Relaxed structures: amorphous Si70Ca24B6 oxynitride with 16% N

A learned potential made each cell by melting and quenching, and DFT then relaxed it at 0 K.

A cell of the glass, with its volume free (B2Ca9N10O51Si27), relaxed in r2SCAN+rVV10:
99
Lattice="11.2722 0 0 0 11.2722 0 0 0 11.2722" pbc="T T T"
O 6.805 0.485 0.218
N 1.914 5.222 0.188
Si 5.372 10.566 0.163
Si 10.714 0.287 0.263
N 3.646 9.756 0.299
O 6.955 3.157 0.903
O 0.144 1.449 1.053
O 7.033 5.921 1.128
Si 9.903 8.682 1.097
O 10.587 10.178 1.127
Si 6.419 1.713 1.339
O 4.806 1.659 1.381
Si 3.143 1.552 1.528
O 8.348 8.648 1.535
Si 1.766 4.469 1.635
Si 6.563 4.544 1.752
O 10.913 7.601 1.78
Si 3.721 10.028 1.945
N 5.445 10.356 1.93
O 4.965 4.491 2.013
N 2.608 3.007 2.163
O 0.252 4.505 2.231
N 2.792 0.12 2.493
Ca 6.566 8.049 2.629
O 7.027 1.152 2.743
Ca 11.028 2.454 2.9
O 2.645 5.312 2.856
O 3.545 8.725 2.917
Si 3.749 4.07 3.024
O 7.298 4.197 3.202
Si 6.299 11.036 3.307
Ca 0.564 6.394 3.404
Si 1.864 0.064 3.951
O 0.39 0.641 4.039
N 7.186 9.924 4.095
O 6.636 6.646 4.223
O 5.142 0.387 4.314
O 1.584 9.69 4.321
O 4.266 3.54 4.406
Si 7.372 5.278 4.403
Si 2.923 8.748 4.408
O 9.013 5.532 4.62
O 2.482 7.247 4.721
O 9.096 8.255 4.923
O 2.796 0.5 5.242
O 3.965 9.436 5.448
Ca 10.71 10.335 5.408
Si 7.869 9.327 5.456
Ca 5.559 2.389 5.613
Si 9.399 6.794 5.562
Si 4.237 11.064 5.57
O 6.687 4.551 5.745
O 1.89 4.96 5.739
O 11.009 6.773 5.829
Si 2.768 6.297 6.04
O 4.346 6.055 6.084
N 0.244 2.725 6.219
O 6.785 8.487 6.42
O 8.741 10.211 6.501
B 0.25 1.545 6.81
Si 5.537 5.198 6.76
O 5.022 0.271 6.86
Si 1.204 3.921 6.86
O 8.615 6.624 6.946
N 0.208 0.302 7.328
N 2.001 7.175 7.285
O 4.981 3.803 7.384
Si 0.345 6.603 7.411
Si 7.301 7.378 7.519
O 2.421 3.304 7.728
O 0.34 5.01 7.761
O 6.247 6.195 7.807
Ca 6.151 10.172 8.326
O 10.816 7.426 8.481
O 1.392 9.493 8.508
Si 3.747 3.804 8.55
Si 2.334 8.18 8.623
Si 1.054 11.085 8.71
O 2.484 0.54 8.848
O 7.613 8.217 8.82
Ca 9.636 9.401 8.835
O 3.9 8.65 8.982
N 3.707 5.288 9.182
O 4.18 2.521 9.448
O 7.918 10.874 9.558
Si 3.556 1.12 9.894
O 2.012 7.33 9.983
O 0.058 11.14 10.027
O 4.873 0.143 10.056
Si 3.032 5.981 10.493
Si 4.254 8.512 10.616
B 8.044 0.268 10.683
O 5.863 9.119 10.689
Ca 0.045 6.571 10.817
O 9.781 8.222 10.787
Ca 7.601 7.491 10.937
O 4.211 7.01 11.182
O 9.144 0.775 11.27
O 2.734 1.263 11.271

A cell of the glass, with its volume free (B2Ca10N10O52Si27), relaxed in r2SCAN+rVV10:
101
Lattice="11.1824 0 0 0 11.1824 0 0 0 11.1824" pbc="T T T"
Ca 11.075 1.381 0.002
Si 7.88 8.019 0.209
B 4.476 9.694 0.309
O 9.486 8.572 0.357
O 8.003 6.456 0.476
N 3.098 10.19 0.475
O 5.527 10.575 0.459
O 6.67 1.891 0.73
O 1.991 1.355 1.24
O 2.235 4.096 1.52
O 7.108 8.596 1.539
O 10.262 5.169 1.729
Si 2.356 11.01 1.764
O 0.005 2.674 2.006
O 0.923 10.287 2.081
Si 6.284 2.138 2.248
Si 1.686 2.729 2.157
O 4.787 1.55 2.482
O 6.297 3.706 2.697
Si 10.326 3.917 2.742
Ca 1.141 5.968 2.701
Ca 8.943 7.039 2.695
O 2.357 8.159 2.756
O 8.85 3.309 3.025
O 11.004 7.889 2.955
Si 6.328 8.682 2.977
O 5.005 7.694 3.105
Si 0.948 8.989 3.104
O 5.68 10.165 3.092
O 3.206 10.942 3.145
O 7.196 1.219 3.215
Si 4.729 0.206 3.468
O 2.218 2.537 3.63
Si 7.567 4.011 3.777
Si 3.53 7.531 3.762
O 3.085 5.996 3.883
O 0.001 4.348 4.023
O 7.84 5.535 4.036
Ca 4.018 3.983 4.118
O 7.404 8.28 4.069
O 1.121 9.658 4.568
Si 6.927 1.288 4.832
N 5.248 0.782 5.018
N 7.073 3.014 5.098
O 3.405 8.444 5.133
Ca 0.762 2.677 5.32
O 8.092 0.328 5.461
O 5.239 5.393 5.686
Ca 6.99 6.829 5.697
Si 2.297 9.518 5.696
O 2.934 11 5.975
N 3.209 2.496 6.134
Si 4.02 1.02 6.22
O 10.348 1.388 6.255
Si 8.866 1.036 6.737
Si 7.013 3.408 6.762
B 4.835 4.844 6.824
O 7.986 4.724 6.909
N 10.233 6.507 7.016
O 1.519 9.13 7.027
N 7.395 1.835 7.339
O 3.519 4.942 7.317
Si 2.832 3.467 7.408
O 1.218 3.774 7.463
O 5.622 3.883 7.482
Si 9.385 5.191 7.64
O 7.886 7.959 7.592
O 6.659 10.171 7.733
N 4.731 0.883 7.822
Ca 0.259 10.925 7.776
O 9.969 3.738 8.046
Ca 1.212 7.243 8.041
Si 6.396 0.554 8.084
O 9.163 0.298 8.196
Si 9.379 7.48 8.158
N 5.222 7.887 8.445
Si 6.661 8.68 8.498
Si 0.204 3.268 8.716
O 3.076 2.778 8.905
N 10.337 8.641 8.895
O 0.365 1.699 8.965
O 8.935 6.033 9.045
Si 3.696 1.269 9.112
O 2.519 0.137 9.261
O 2.661 8.675 9.444
Si 4.095 7.716 9.647
N 6.957 0.667 9.688
Si 8.653 0.873 9.707
O 3.326 6.326 9.875
O 7.381 8.712 10.004
O 0.468 4.133 10.055
Si 2.213 10.001 10.221
O 9.149 2.26 10.337
Si 10.207 9.433 10.356
O 4.501 1.464 10.494
O 0.601 10.089 10.506
Ca 2.692 4.433 10.576
O 9.48 10.918 10.579
Ca 9.253 4.724 10.887
Si 5.915 0.81 10.972
O 4.67 8.429 11.06

A cell of the glass, with its volume free (B3Ca9N9O52Si26), relaxed in r2SCAN+rVV10:
99
Lattice="11.1081 0 0 0 11.1081 0 0 0 11.1081" pbc="T T T"
O 0.695 3.185 0.036
Si 8.533 3.774 0.089
Si 3.524 8.128 0.066
Ca 2.987 3.849 0.315
O 4.041 6.536 0.394
Si 6.307 9.105 0.412
O 7.81 5.169 0.516
N 7.094 7.65 0.508
Si 10.647 2.083 0.629
O 1.969 8.321 0.612
O 10.414 8.626 0.609
N 4.62 9.217 0.709
Ca 4.407 0.725 0.919
N 9.325 2.881 1.231
O 11.094 5.405 1.212
O 7.033 10.226 1.394
Si 7.443 6.414 1.503
O 0.269 1.293 1.841
O 2.789 2.066 1.751
Si 4.546 6.18 1.872
O 6.069 5.877 2.285
O 3.695 4.853 2.393
B 0.713 5.069 2.389
Si 1.441 2.165 2.584
O 0.926 3.724 2.698
O 8.565 6.565 2.664
Ca 10.519 7.94 2.667
Si 7.68 10.037 2.913
O 4.826 0.261 3.034
O 3.837 7.145 2.981
O 9.155 9.583 3.123
O 6.307 2.6 3.185
N 1.263 6.11 3.156
Ca 8.655 2.47 3.404
Si 2.856 5.852 3.54
O 7.42 0.39 3.676
O 6.589 9.011 3.691
Ca 4.21 9.255 3.68
Si 5.932 1.154 3.752
O 1.391 1.555 4.081
Ca 5.883 4.471 4.26
O 8.277 4.491 4.27
Si 8.646 6.051 4.276
O 10.03 6.636 4.776
O 3.265 5.475 5.016
O 7.386 6.824 5.007
O 2.275 8.484 5.014
Si 6.671 8.263 5.171
O 5.559 1.321 5.353
Si 0.786 1.099 5.483
Ca 0.965 6.63 5.514
O 5.162 8.087 5.63
O 10.279 1.334 5.708
O 3.707 10.614 5.698
O 1.077 10.656 5.774
Si 2.363 9.703 6.022
O 7.56 9.25 6.15
O 5.839 4.719 6.367
Si 4.784 0.475 6.481
O 1.51 2.023 6.58
B 7.296 10.409 6.816
Ca 4.314 6.39 6.851
O 8.295 0.193 7.034
Si 9.646 1.015 7.213
N 5.968 10.713 7.374
O 3.916 1.419 7.488
N 1.955 6.229 7.592
O 2.431 9.278 7.587
O 11.043 4.356 7.718
Si 6.53 4.625 7.789
O 8.23 4.733 7.834
Si 2.473 2.024 7.859
O 9.355 2.404 7.979
O 10.703 0.14 8.084
O 2.561 3.588 8.273
Si 1.439 4.775 8.263
O 6.023 3.192 8.419
Si 9.573 3.962 8.362
O 6.064 5.928 8.627
B 3.232 9.163 8.7
Si 5.641 10.566 9.038
O 1.766 1.257 9.098
Si 1.767 6.96 9.105
O 4.049 10.201 9.08
Si 0.423 0.393 9.463
O 0.467 7.853 9.483
N 3.175 7.951 9.47
Ca 7.771 6.85 9.609
O 5.83 0.856 9.843
Si 5.987 2.503 9.878
N 1.385 5.384 9.919
O 6.544 9.485 9.86
N 9.712 4.424 10.024
O 1.005 10.223 10.223
O 10.478 1.131 10.438
O 7.452 2.857 10.448
Si 0.11 4.708 10.847
O 4.792 2.864 10.87
Si 0.595 8.77 10.863

A cell of the glass, with its volume free (B2Ca9N10O51Si27), relaxed in r2SCAN+rVV10:
99
Lattice="10.9521 0 0 0 10.9521 0 0 0 10.9521" pbc="T T T"
O 3.623 6.396 0.077
N 1.525 10.916 0.319
Si 5.002 5.643 0.386
O 0.972 6.439 0.544
Si 10.417 7.149 0.566
O 10.758 8.805 0.563
Si 1.389 9.242 0.617
Ca 8.053 5.425 0.753
O 2.956 2.253 0.959
O 4.476 4.201 0.997
Si 5.328 10.487 1.081
Si 7.849 1.482 1.37
N 6.066 6.402 1.38
Ca 8.513 9.396 1.413
O 6.509 0.566 1.516
Si 2.455 0.804 1.532
O 5.903 9.096 1.72
O 3.877 10.883 1.672
O 9.112 0.67 1.882
N 9.505 6.89 1.921
O 1.823 8.686 2.102
O 7.536 2.85 2.217
Si 5.601 7.63 2.422
O 4.027 7.571 2.769
N 1.522 0.967 2.899
Ca 3.998 3.835 3.242
O 8.242 5.024 3.177
O 2.024 6.062 3.182
Si 2.497 7.632 3.17
Si 9.55 6.091 3.366
O 1.685 3.754 3.46
B 1.106 5.048 3.567
Si 7.652 3.59 3.656
O 8.603 9.477 3.74
Ca 10.414 10.841 3.781
N 6.392 7.702 3.916
Si 1.507 2.186 4.009
N 10.787 5.237 4.059
O 6.147 3.556 4.32
Si 7.941 8.229 4.469
O 9.049 7.042 4.633
O 8.696 2.895 4.664
O 2.313 8.211 4.686
O 0.158 1.945 4.932
O 2.9 2.185 4.904
O 4.358 5.122 4.98
B 5.906 7.899 5.291
Si 5.767 4.657 5.602
Si 9.677 2.139 5.738
O 0.477 9.802 5.731
O 5.178 1.171 5.841
O 7.223 5.227 5.842
Si 2.007 9.361 5.826
O 3.001 10.633 5.85
O 9.069 0.666 6.016
Si 3.615 1.194 6.018
Ca 9.389 5.119 6.036
O 4.846 7.627 6.014
N 7.134 8.49 5.975
Ca 6.836 0.018 6.37
Ca 3.255 6.304 6.504
O 9.822 3.079 7.012
O 2.349 8.443 7.232
O 5.235 4.536 7.251
O 3.188 1.885 7.447
Ca 10.071 10.184 7.495
O 1.616 4.056 7.627
Si 7.229 7.921 7.57
O 10.592 5.996 7.783
O 8.852 8.042 7.794
O 6.92 6.423 8.144
O 6.445 9.162 8.302
Si 6.29 4.924 8.445
Si 2.424 2.861 8.453
Si 0.711 5.021 8.632
O 0.144 8.403 8.585
O 1.627 10.486 8.57
O 6.93 0.756 8.728
O 7.209 3.54 8.742
Si 9.941 7.246 8.72
Si 1.703 8.88 8.676
O 1.899 6.128 9.011
Ca 9.718 2.567 9.201
O 1.373 1.983 9.323
O 10.331 0.433 9.403
Si 6.696 10.213 9.543
Si 6.687 2.168 9.638
O 3.241 3.654 9.612
Si 0.94 0.485 9.736
O 10.918 4.267 9.774
O 5.714 5.208 9.932
N 9.456 6.764 10.203
N 2.211 8.453 10.242
N 5.261 2.112 10.349
O 7.981 9.839 10.339
O 5.321 10.252 10.417
Si 2.194 6.765 10.488
O 7.959 2.113 10.761
Si 4.021 2.975 10.9

A cell of the glass, with its volume free (B2Ca9N10O51Si27), relaxed in r2SCAN+rVV10:
99
Lattice="11.3392 0 0 0 11.3392 0 0 0 11.3392" pbc="T T T"
O 4.177 2.498 0.115
Si 4.373 9.84 0.197
Si 8.769 1.67 0.271
O 2.801 9.658 0.639
O 4.971 11.254 0.66
O 1.241 5.733 0.899
O 5.122 8.568 0.857
O 7.384 1.916 1.037
Si 4.402 1.358 1.163
O 10.134 4.12 1.187
O 7.637 7.796 1.223
O 9.975 1.496 1.352
Si 5.198 5.34 1.414
O 0.94 2.648 1.738
O 2.93 0.936 1.808
O 6.307 4.206 1.805
N 3.587 4.946 1.84
Si 6.252 8.016 1.927
Si 10.655 2.819 1.987
Si 2.218 6.047 2.09
Si 2.468 9.227 2.176
Si 6.695 2.672 2.293
O 2.51 7.622 2.307
O 5.278 1.853 2.481
O 5.67 6.553 2.478
Si 1.938 1.77 2.696
O 1.013 9.754 2.724
O 3.613 9.91 3.09
O 6.142 8.988 3.242
Si 3.301 4.373 3.462
O 10.412 2.841 3.587
O 1.958 5.351 3.588
O 1.099 0.841 3.718
O 2.653 2.848 3.673
N 7.535 2.825 3.702
Si 4.906 9.657 4.047
Si 0.513 10.659 3.966
O 10.241 10.862 4.125
O 4.635 4.367 4.282
Ca 6.753 5.103 4.299
Si 8.995 2.941 4.497
N 5.222 11.016 4.958
O 4.206 8.528 5.077
O 9.097 4.396 5.204
Ca 5.069 2.363 5.26
O 1.135 10.19 5.394
Si 9.397 11.211 5.498
Ca 1.045 2.42 5.584
N 9.197 1.598 5.689
O 3.256 6.138 5.904
N 7.931 10.385 5.942
Si 4.219 7.394 6.223
Si 6.354 10.993 6.173
O 6.309 4.112 6.284
O 3.18 2.011 6.383
O 5.811 7.039 6.417
Ca 3.337 10.417 6.417
O 6.632 1.242 6.654
Ca 10.244 5.478 6.794
N 10.215 10.298 6.775
N 1.028 4.29 6.882
Si 1.992 5.722 6.899
Si 0.531 10.632 6.986
Si 8.14 1.815 7.062
B 7.345 4.318 7.062
O 8.365 7.952 7.082
N 0.909 6.983 7.202
Si 8.739 9.544 7.235
N 1.106 0.798 7.286
O 7.826 5.599 7.424
Si 7.043 7.038 7.521
O 3.486 8.106 7.539
O 5.701 10.143 7.458
O 8.147 3.33 7.604
Si 2.64 1.401 7.817
O 1.351 9.582 7.91
Si 1.81 8.047 8.13
O 8.657 0.958 8.309
O 2.838 5.245 8.319
N 3.714 0.286 8.402
Si 1.652 4.036 8.476
O 8.36 9.821 8.809
O 2.377 2.642 8.89
Si 5.05 10.838 8.857
O 6.449 7.282 8.964
Si 7.983 11.301 9.387
O 6.392 0.182 9.512
Ca 4.257 7.136 9.723
O 1.99 7.682 9.678
O 0.761 4.396 9.755
O 4.631 9.618 9.936
Ca 0.243 6.408 10.47
O 9.462 5.394 10.625
O 9.083 3 10.704
O 8.695 0.29 10.787
Ca 7.518 6.512 10.795
B 9.57 4.198 11.224
O 5.343 5.837 11.244
Ca 2.341 3.664 11.299

A cell of the glass, with its volume free (B2Ca9N10O51Si27), relaxed in r2SCAN+rVV10:
99
Lattice="11.0558 0 0 0 11.0558 0 0 0 11.0558" pbc="T T T"
O 3.821 4.561 0.057
Si 0.768 7.311 0.196
Si 1.722 10.207 0.162
O 1.654 5.958 0.307
Si 2.305 4.497 0.482
O 6.035 5.832 0.607
Si 7.632 5.927 0.576
Ca 5.242 9.965 0.748
O 3.102 10.715 0.774
O 10.583 2.505 0.958
O 8.218 7.399 0.988
O 5.555 1.282 1.231
O 4.564 7.976 1.19
O 0.485 10.514 1.183
O 8.164 1.628 1.348
O 8.254 4.874 1.644
N 11.028 7.508 1.701
O 2.347 3.973 2.046
Si 9.375 7.863 1.989
Si 9.567 2.082 2.146
O 9.207 9.497 2.089
Ca 3.434 1.378 2.187
Si 6.764 1.546 2.288
Si 10.595 10.322 2.46
Si 4.158 7.51 2.63
O 6.608 3.113 2.81
O 2.542 8.038 2.838
O 10.167 0.751 2.943
Si 7.929 4.057 3.038
O 4.049 5.838 2.974
Si 0.938 7.872 3.085
Si 3.242 4.494 3.32
N 9.236 3.082 3.438
N 6.913 0.393 3.521
O 8.952 7.323 3.464
N 0.327 9.392 3.657
O 4.174 0.055 3.802
O 3.969 3.102 3.795
O 5.136 8.077 3.786
Ca 7.37 9.148 4.098
O 7.507 5.196 4.151
O 0.74 6.718 4.179
Si 5.558 0.345 4.558
O 2.209 4.716 4.558
Si 8.402 6.416 4.719
Ca 2.603 9.453 4.892
B 10.729 9.424 5.017
O 1.65 0.66 5.136
Ca 8.755 1.172 5.053
O 9.438 9.928 5.161
Si 1.78 6.154 5.309
O 5.618 1.754 5.41
Ca 1.047 2.844 5.424
Si 4.524 2.96 5.424
Ca 5.25 6.515 5.489
O 9.657 5.907 5.566
O 2.992 7.109 5.597
O 7.566 7.45 5.601
O 5.93 10.187 5.671
O 4.958 4.389 5.866
O 0.347 8.818 6.006
O 3.255 2.311 6.254
Si 2.577 0.778 6.473
O 0.937 5.496 6.537
N 10.262 3.425 6.71
Si 10.425 5.069 6.726
N 3.488 10.487 6.786
Ca 9.548 8.228 7.041
Si 4.986 9.869 7.021
O 5.153 8.183 7.299
N 8.711 1.141 7.45
O 1.476 1.229 7.62
Si 9.469 2.569 7.925
O 6.73 6.017 7.876
B 9.159 10.972 7.923
O 9.918 5.945 8.033
O 8.317 9.836 8.15
O 10.469 10.618 8.25
O 5.752 10.511 8.307
O 8.273 3.575 8.478
Si 5.791 7.237 8.505
Si 0.479 0.698 8.768
Si 7.25 4.772 8.918
Si 7 9.857 9.13
N 10.579 2.062 9.257
O 4.715 6.479 9.446
O 6.665 8.28 9.398
N 5.99 4.013 9.676
Si 9.821 5.823 9.656
O 1.375 0.036 9.913
N 8.196 5.719 10.047
O 10.634 7.136 10.155
Ca 6.81 1.884 10.298
O 10.529 4.527 10.261
Si 5.116 5.209 10.446
O 7.075 10.68 10.475
Si 11.055 3.036 10.554
O 1.608 3.276 10.733
O 1.652 8.605 10.871
